Relaxed crystal structures

Ta2PdSe6 (C2/m), relaxed in r2SCAN+rVV10:
{"group": "C2/m", "cell": {"a": 12.609, "b": 3.386, "c": 10.506, "beta": 116.42}, "sites": [["Pd", "2a", 0, 0, 0], ["Ta", "4i", 0.3194, 0, 0.709], ["Se", "4i", 0.0082, 0, 0.2386], ["Se", "4i", 0.217, 0, 0.1264], ["Se", "4i", 0.3401, 0, 0.4602]]}

AcTa2O6 (P4/mmm), relaxed in r2SCAN+rVV10:
{"group": "P4/mmm", "cell": {"a": 3.985, "c": 8.017}, "sites": [["Ac", "1a", 0, 0, 0], ["Ta", "2h", 0.5, 0.5, 0.2633], ["O", "1c", 0.5, 0.5, 0], ["O", "1d", 0.5, 0.5, 0.5], ["O", "4i", 0, 0.5, 0.2305]]}

AcTa2O6 (P4/mmm), relaxed in r2SCAN+rVV10:
{"group": "P4/mmm", "cell": {"a": 5.635, "c": 4.011}, "sites": [["Ac", "1a", 0, 0, 0], ["Ta", "2e", 0, 0.5, 0.5], ["O", "2f", 0, 0.5, 0], ["O", "4k", 0.2359, 0.2359, 0.5]]}

AcTa2O6 (P4/mmm), relaxed in optB88-vdW:
{"group": "P4/mmm", "cell": {"a": 4.013, "c": 8.067}, "sites": [["Ac", "1a", 0, 0, 0], ["Ta", "2h", 0.5, 0.5, 0.2628], ["O", "1c", 0.5, 0.5, 0], ["O", "1d", 0.5, 0.5, 0.5], ["O", "4i", 0, 0.5, 0.23]]}

TiTa2S6 (P-31m), relaxed in r2SCAN+rVV10:
{"group": "P-31m", "cell": {"a": 5.853, "c": 5.891}, "sites": [["Ti", "1a", 0, 0, 0], ["Ta", "2c", "1/3", "2/3", 0], ["S", "6k", 0.3312, 0, 0.2522]]}

AcTa2O6 (Cmmm), relaxed in r2SCAN+rVV10:
{"group": "Cmmm", "cell": {"a": 7.996, "b": 15.935, "c": 3.996}, "sites": [["Ac", "4i", 0, 0.1278, 0], ["Ta", "4h", 0.2626, 0, 0.5], ["Ta", "4f", 0.25, 0.25, 0.5], ["O", "4g", 0.2248, 0, 0], ["O", "4e", 0.25, 0.25, 0], ["O", "2d", 0, 0, 0.5], ["O", "2c", 0.5, 0, 0.5], ["O", "4j", 0, 0.2446, 0.5], ["O", "8q", 0.2329, 0.1243, 0.5]]}

AcTa2O6 (Pmma), relaxed in r2SCAN+rVV10:
{"group": "Pmma", "cell": {"a": 5.696, "b": 3.991, "c": 11.229}, "sites": [["Ac", "2e", 0.25, 0, 0.1393], ["Ta", "2f", 0.25, 0.5, 0.8667], ["Ta", "2f", 0.25, 0.5, 0.3889], ["O", "2e", 0.25, 0, 0.8785], ["O", "2e", 0.25, 0, 0.3654], ["O", "2b", 0, 0.5, 0], ["O", "2d", 0, 0.5, 0.5], ["O", "4j", 0.02, 0.5, 0.242]]}

ZrTa2S6 (P-31m), relaxed in r2SCAN+rVV10:
{"group": "P-31m", "cell": {"a": 5.992, "c": 5.92}, "sites": [["Zr", "1a", 0, 0, 0], ["Ta", "2c", "1/3", "2/3", 0], ["S", "6k", 0.345, 0, 0.2537]]}

ZrTa2S6 (C2/m), relaxed in r2SCAN+rVV10:
{"group": "C2/m", "cell": {"a": 18.014, "b": 3.449, "c": 5.907, "beta": 90.07}, "sites": [["Zr", "2a", 0, 0, 0], ["Ta", "4i", 0.3303, 0, 0.0012], ["S", "4i", 0.1162, 0, 0.2509], ["S", "4i", 0.4394, 0, 0.2569], ["S", "4i", 0.7773, 0, 0.2555]]}

AcTa2O6 (Cmcm), relaxed in r2SCAN+rVV10:
{"group": "Cmcm", "cell": {"a": 7.979, "b": 11.307, "c": 5.628}, "sites": [["Ac", "4c", 0, 0.1311, 0.25], ["Ta", "8g", 0.244, 0.3758, 0.25], ["O", "4c", 0, 0.371, 0.25], ["O", "4c", 0, 0.8788, 0.25], ["O", "8e", 0.229, 0, 0], ["O", "8d", 0.25, 0.25, 0]]}

ZrTa2S6 (C2/m), relaxed in r2SCAN+rVV10:
{"group": "C2/m", "cell": {"a": 18.012, "b": 3.449, "c": 8.436, "beta": 135.53}, "sites": [["Zr", "2a", 0, 0, 0], ["Ta", "4i", 0.33, 0, -0.0004], ["S", "4i", 0.2003, 0, 0.2522], ["S", "4i", 0.5247, 0, 0.2558], ["S", "4i", 0.8629, 0, 0.255]]}

ScTa2S6 (C2/m), relaxed in r2SCAN+rVV10:
{"group": "C2/m", "cell": {"a": 18.319, "b": 3.459, "c": 8.509, "beta": 136.49}, "sites": [["Sc", "2a", 0, 0, 0], ["Ta", "4i", 0.3377, 0, 0.0073], ["S", "4i", 0.1991, 0, 0.2476], ["S", "4i", 0.5236, 0, 0.2532], ["S", "4i", 0.8595, 0, 0.248]]}

ScTa2S6 (P-31m), relaxed in r2SCAN+rVV10:
{"group": "P-31m", "cell": {"a": 6.036, "c": 5.853}, "sites": [["Sc", "1a", 0, 0, 0], ["Ta", "2c", "1/3", "2/3", 0], ["S", "6k", 0.3448, 0, 0.2504]]}

ScTa2S6 (P-31m), relaxed in r2SCAN+rVV10:
{"group": "P-31m", "cell": {"a": 6.116, "c": 5.706}, "sites": [["Sc", "1b", 0, 0, 0.5], ["Ta", "2c", "1/3", "2/3", 0], ["S", "6k", 0.3462, 0, 0.246]]}
